Relaxed surfaces of Zr2TiN3 (Immm)

Miller indices refer to the conventional cell with roughly a = 3.2 Å, b = 4.5 Å, c = 9.6 Å. A slab's termination, or an adsorbate's site, needn't be the most stable one. Unless it was free, the lattice is the bulk crystal's, which may come from another functional.

A (010) slab (12 N, 4 Ti and 8 Zr atoms), relaxed in r2SCAN:
24
Lattice="3.1704 0 0 0 9.5029 0 0 0 21.7406" pbc="T T F"
N 1.585 4.751 7.446
N 1.585 1.508 7.5
N 1.585 7.995 7.5
Zr 0 3.136 7.57
Zr 0 6.367 7.57
Ti 0 0 7.743
N 0 3.241 9.664
N 0 6.262 9.664
N 0 0 9.79
Zr 1.585 1.571 9.803
Ti 1.585 4.751 9.792
Zr 1.585 7.932 9.803
Ti 0 0 11.949
Zr 0 3.181 11.937
Zr 0 6.322 11.937
N 1.585 4.751 11.951
N 1.585 1.51 12.077
N 1.585 7.993 12.077
Ti 1.585 4.751 13.998
Zr 1.585 1.615 14.171
N 0 3.244 14.24
N 0 6.259 14.24
Zr 1.585 7.887 14.171
N 0 0 14.295

A (010) slab with H added as an adsorbate (1 H, 24 N, 8 Ti and 16 Zr atoms), relaxed in r2SCAN with the first 24 atoms held:
49
Lattice="6.3408 0 0 0 9.5029 0 0 0 21.7406" pbc="T T F"
N 1.585 4.751 6.196
N 4.756 4.751 6.196
N 1.585 1.508 6.25
N 4.756 1.508 6.25
Zr 0 3.136 6.32
Zr 3.17 3.136 6.32
Zr 0 6.367 6.32
Zr 3.17 6.367 6.32
N 1.585 7.995 6.25
N 4.756 7.995 6.25
Ti 0 0 6.493
Ti 3.17 0 6.493
N 0 3.241 8.414
N 3.17 3.241 8.414
N 0 6.262 8.414
N 3.17 6.262 8.414
N 0 0 8.54
N 3.17 0 8.54
Ti 1.585 4.751 8.542
Ti 4.756 4.751 8.542
Zr 1.585 1.571 8.553
Zr 4.756 1.571 8.553
Zr 1.585 7.932 8.553
Zr 4.756 7.932 8.553
Ti 0.033 0.037 10.709
Ti 3.138 0.037 10.709
Zr 0.018 3.156 10.695
Zr 3.153 3.156 10.695
N 1.585 4.748 10.703
N 4.756 4.736 10.701
Zr 0 6.32 10.679
Zr 3.17 6.32 10.679
N 1.585 1.515 10.82
N 4.756 1.514 10.831
N 1.585 7.993 10.823
N 4.756 7.998 10.821
Ti 4.756 4.766 12.738
Ti 1.585 4.774 12.752
Zr 4.756 1.613 12.933
Zr 1.585 7.903 12.918
Zr 4.756 7.882 12.901
N 3.179 0.003 12.973
N 6.333 0.003 12.973
N 3.174 3.248 12.965
N 6.337 3.248 12.965
N 0.002 6.269 12.98
N 3.168 6.269 12.98
Zr 1.585 1.653 13.151
H 1.585 1.488 15.083

A (010) slab with H added as an adsorbate (1 H, 24 N, 8 Ti and 16 Zr atoms), relaxed in r2SCAN with the first 24 atoms held:
49
Lattice="6.3408 0 0 0 9.5029 0 0 0 21.7406" pbc="T T F"
N 1.585 4.751 6.196
N 4.756 4.751 6.196
N 1.585 1.508 6.25
N 4.756 1.508 6.25
Zr 0 3.136 6.32
Zr 3.17 3.136 6.32
Zr 0 6.367 6.32
Zr 3.17 6.367 6.32
N 1.585 7.995 6.25
N 4.756 7.995 6.25
Ti 0 0 6.493
Ti 3.17 0 6.493
N 0 3.241 8.414
N 3.17 3.241 8.414
N 0 6.262 8.414
N 3.17 6.262 8.414
N 0 0 8.54
N 3.17 0 8.54
Ti 1.585 4.751 8.542
Ti 4.756 4.751 8.542
Zr 1.585 1.571 8.553
Zr 4.756 1.571 8.553
Zr 1.585 7.932 8.553
Zr 4.756 7.932 8.553
Ti 0 0.013 10.702
Ti 3.17 0.043 10.709
Zr 0 3.158 10.675
Zr 3.17 3.152 10.71
N 1.585 4.74 10.693
N 4.756 4.74 10.693
Zr 0 6.32 10.681
Zr 3.17 6.316 10.657
N 1.597 7.993 10.813
N 4.744 7.993 10.813
N 1.585 1.513 10.875
N 4.756 1.513 10.875
Ti 1.58 4.768 12.729
Ti 4.761 4.768 12.729
N 0 9.433 12.845
N 0 3.342 12.863
Zr 1.589 7.891 12.896
Zr 4.752 7.891 12.896
N 3.17 3.239 13.007
N 0 6.279 12.979
N 3.17 6.266 12.968
N 3.17 0.011 13.078
Zr 1.534 1.632 13.059
Zr 4.807 1.632 13.059
H 0 1.614 14.611

A (010) slab with H added as an adsorbate (1 H, 24 N, 8 Ti and 16 Zr atoms), relaxed in r2SCAN with the first 24 atoms held:
49
Lattice="6.3408 0 0 0 9.5029 0 0 0 21.7406" pbc="T T F"
N 1.585 4.751 6.196
N 4.756 4.751 6.196
N 1.585 1.508 6.25
N 4.756 1.508 6.25
Zr 0 3.136 6.32
Zr 3.17 3.136 6.32
Zr 0 6.367 6.32
Zr 3.17 6.367 6.32
N 1.585 7.995 6.25
N 4.756 7.995 6.25
Ti 0 0 6.493
Ti 3.17 0 6.493
N 0 3.241 8.414
N 3.17 3.241 8.414
N 0 6.262 8.414
N 3.17 6.262 8.414
N 0 0 8.54
N 3.17 0 8.54
Ti 1.585 4.751 8.542
Ti 4.756 4.751 8.542
Zr 1.585 1.571 8.553
Zr 4.756 1.571 8.553
Zr 1.585 7.932 8.553
Zr 4.756 7.932 8.553
Ti 3.182 0 10.692
Ti 6.329 0 10.692
Zr 3.184 3.198 10.686
Zr 6.328 3.198 10.686
N 1.585 4.751 10.708
N 4.756 4.751 10.723
Zr 3.184 6.305 10.686
Zr 6.328 6.305 10.686
N 1.585 1.519 10.823
N 4.756 1.518 10.83
N 1.585 7.984 10.823
N 4.756 7.985 10.83
Ti 1.585 4.751 12.768
Zr 1.585 1.615 12.911
Zr 4.756 1.623 12.931
Zr 1.585 7.887 12.911
Zr 4.756 7.88 12.931
N 3.172 0 13.037
N 6.339 0 13.037
N 0.015 3.226 12.963
N 3.156 3.226 12.963
Ti 4.756 4.751 12.994
N 0.015 6.277 12.963
N 3.156 6.277 12.963
H 4.756 4.751 14.748

A (103) slab (12 N, 4 Ti and 8 Zr atoms), relaxed in r2SCAN:
24
Lattice="4.4937 0 0 -2.2469 6.7225 0 0 0 21.8066" pbc="T T F"
N 2.247 0.002 7.529
N 0 2.201 7.488
N 2.247 4.529 7.536
Zr 2.247 2.214 7.624
Zr 0 4.528 7.619
Ti 2.247 6.702 7.748
N 0 4.48 9.714
N 2.247 6.668 9.726
Zr 0 2.247 9.829
N 2.247 2.297 9.761
Ti 2.247 4.484 9.842
Zr 0 6.719 9.83
Ti 2.247 2.233 11.964
N 2.247 4.42 12.046
Zr 0 4.47 11.978
Zr 2.247 6.72 11.976
N 2.247 0.049 12.08
N 0 2.237 12.092
Ti 2.247 0.015 14.059
Zr 0 2.189 14.187
Zr 2.247 4.503 14.183
N 2.247 2.188 14.27
N 0 4.516 14.319
N 2.247 6.714 14.277

A (103) slab with H added as an adsorbate (1 H, 24 N, 8 Ti and 16 Zr atoms), relaxed in r2SCAN with the first 24 atoms held:
49
Lattice="2.2469 6.7225 0 -8.9874 0 0 0 0 21.8066" pbc="T T F"
N -4.494 2.201 6.238
N 0 2.201 6.238
N -6.741 0.002 6.279
N -2.247 0.002 6.279
N -6.741 4.529 6.286
N -2.247 4.529 6.286
Zr -6.741 2.214 6.374
Zr -2.247 2.214 6.374
Zr -4.494 4.528 6.369
Zr 0 4.528 6.369
Ti -6.741 6.702 6.498
Ti -2.247 6.702 6.498
N -6.741 2.297 8.511
N -2.247 2.297 8.511
N -4.494 4.48 8.464
N 0 4.48 8.464
N -6.741 6.668 8.476
N -2.247 6.668 8.476
Zr -4.494 2.247 8.579
Zr 0 2.247 8.579
Ti -6.741 4.484 8.592
Ti -2.247 4.484 8.592
Zr -4.494 6.719 8.58
Zr 0 6.719 8.58
Ti -6.715 2.245 10.706
Ti -2.269 2.289 10.718
Zr -4.455 4.463 10.73
Zr -0.037 4.464 10.722
Zr -2.247 6.688 10.732
Zr 2.245 6.717 10.719
N -6.742 0.047 10.847
N -2.248 0.05 10.845
N -0.001 2.237 10.844
N -6.74 4.421 10.799
N -2.245 4.428 10.805
N -4.491 2.225 10.859
Ti -6.808 0.031 12.811
Ti -2.18 0.013 12.802
Zr -0.009 2.204 12.936
Zr -6.743 4.492 12.919
N -4.483 0 13.002
N -6.736 2.194 13.016
Zr -4.482 2.185 12.951
N -2.252 2.189 12.952
N -4.493 4.518 13.025
N -0.003 4.521 13.025
N 2.245 6.718 13.027
Zr -2.245 4.546 13.215
H -2.245 4.336 15.13

A (103) slab with H added as an adsorbate (1 H, 24 N, 8 Ti and 16 Zr atoms), relaxed in r2SCAN with the first 24 atoms held:
49
Lattice="2.2469 6.7225 0 -8.9874 0 0 0 0 21.8066" pbc="T T F"
N -4.494 2.201 6.238
N 0 2.201 6.238
N -6.741 0.002 6.279
N -2.247 0.002 6.279
N -6.741 4.529 6.286
N -2.247 4.529 6.286
Zr -6.741 2.214 6.374
Zr -2.247 2.214 6.374
Zr -4.494 4.528 6.369
Zr 0 4.528 6.369
Ti -6.741 6.702 6.498
Ti -2.247 6.702 6.498
N -6.741 2.297 8.511
N -2.247 2.297 8.511
N -4.494 4.48 8.464
N 0 4.48 8.464
N -6.741 6.668 8.476
N -2.247 6.668 8.476
Zr -4.494 2.247 8.579
Zr 0 2.247 8.579
Ti -6.741 4.484 8.592
Ti -2.247 4.484 8.592
Zr -4.494 6.719 8.58
Zr 0 6.719 8.58
Zr -4.472 0 10.72
Ti -6.741 2.218 10.719
Ti -2.245 2.198 10.728
Zr -4.491 4.466 10.727
Zr 0 4.481 10.731
Zr 2.225 6.718 10.719
N -6.741 0.039 10.843
N -2.247 0.033 10.84
N -6.742 4.416 10.813
N -2.243 4.413 10.811
N -4.491 2.236 10.855
N -0.003 2.24 10.856
Ti -6.739 0.012 12.801
Zr -0.004 2.174 12.948
Zr -6.742 4.496 12.948
Zr -2.244 4.499 12.943
Ti -2.248 0.013 12.997
N -6.74 2.175 13.018
Zr -4.489 2.177 12.951
N -2.247 2.208 12.965
N 0 4.478 13.028
N -6.707 6.7 12.988
N -2.277 6.709 12.989
N -4.494 4.506 13.065
H -2.242 0.043 14.781
